Relaxed structures: Bi2Se

In Bi2Se, every Bi atom was replaced by P, Sc or Mo. Each began in the structure of Bi2Se, and the atoms and the lattice relaxed within its symmetry.

Bi2Se (P-3m1), relaxed in r2SCAN+rVV10 (VASP):
{"group": "P-3m1", "cell": {"a": 4.332, "c": 17.623}, "sites": [["Bi", "2c", 0, 0, 0.3279], ["Bi", "2d", "1/3", "2/3", 0.103], ["Bi", "2d", "1/3", "2/3", 0.4242], ["Se", "1a", 0, 0, 0], ["Se", "2d", "1/3", "2/3", 0.8133]]}

P2Se (P-3m1), unstable to distortion according to a learned potential, relaxed in rev-vdW-DF2 (VASP):
{"group": "P-3m1", "cell": {"a": 3.535, "c": 16.146}, "sites": [["P", "2c", 0, 0, 0.3711], ["P", "2d", "1/3", "2/3", 0.1058], ["P", "2d", "1/3", "2/3", 0.4418], ["Se", "1a", 0, 0, 0], ["Se", "2d", "1/3", "2/3", 0.8039]]}

Sc2Se (P-3m1), relaxed in r2SCAN+rVV10 (VASP):
{"group": "P-3m1", "cell": {"a": 3.633, "c": 17.765}, "sites": [["Sc", "2c", 0, 0, 0.2859], ["Sc", "2d", "1/3", "2/3", 0.0963], ["Sc", "2d", "1/3", "2/3", 0.427], ["Se", "1a", 0, 0, 0], ["Se", "2d", "1/3", "2/3", 0.8112]]}

Sc2Se (P-3m1), relaxed in rev-vdW-DF2 (VASP):
{"group": "P-3m1", "cell": {"a": 3.616, "c": 17.667}, "sites": [["Sc", "2c", 0, 0, 0.2885], ["Sc", "2d", "1/3", "2/3", 0.0974], ["Sc", "2d", "1/3", "2/3", 0.4282], ["Se", "1a", 0, 0, 0], ["Se", "2d", "1/3", "2/3", 0.8089]]}

Mo2Se (P-3m1), unstable to distortion according to a learned potential, relaxed in rev-vdW-DF2 (VASP):
{"group": "P-3m1", "cell": {"a": 3.084, "c": 18.017}, "sites": [["Mo", "2c", 0, 0, 0.3396], ["Mo", "2d", "1/3", "2/3", 0.1117], ["Mo", "2d", "1/3", "2/3", 0.4427], ["Se", "1a", 0, 0, 0], ["Se", "2d", "1/3", "2/3", 0.7868]]}

Mo2Se (P-3m1), held on the lattice of Bi2Se, relaxed in r2SCAN+rVV10 (VASP):
{"group": "P-3m1", "cell": {"a": 4.339, "c": 17.539}, "sites": [["Mo", "2c", 0, 0, 0.4316], ["Mo", "2d", "1/3", "2/3", 0.0381], ["Mo", "2d", "1/3", "2/3", 0.4774], ["Se", "1a", 0, 0, 0], ["Se", "2d", "1/3", "2/3", 0.8939]]}

Mo2Se (P-3m1), held on the lattice of Bi2Se, relaxed in rev-vdW-DF2 (VASP):
{"group": "P-3m1", "cell": {"a": 4.368, "c": 17.302}, "sites": [["Mo", "2c", 0, 0, 0.4309], ["Mo", "2d", "1/3", "2/3", 0.039], ["Mo", "2d", "1/3", "2/3", 0.477], ["Se", "1a", 0, 0, 0], ["Se", "2d", "1/3", "2/3", 0.8927]]}
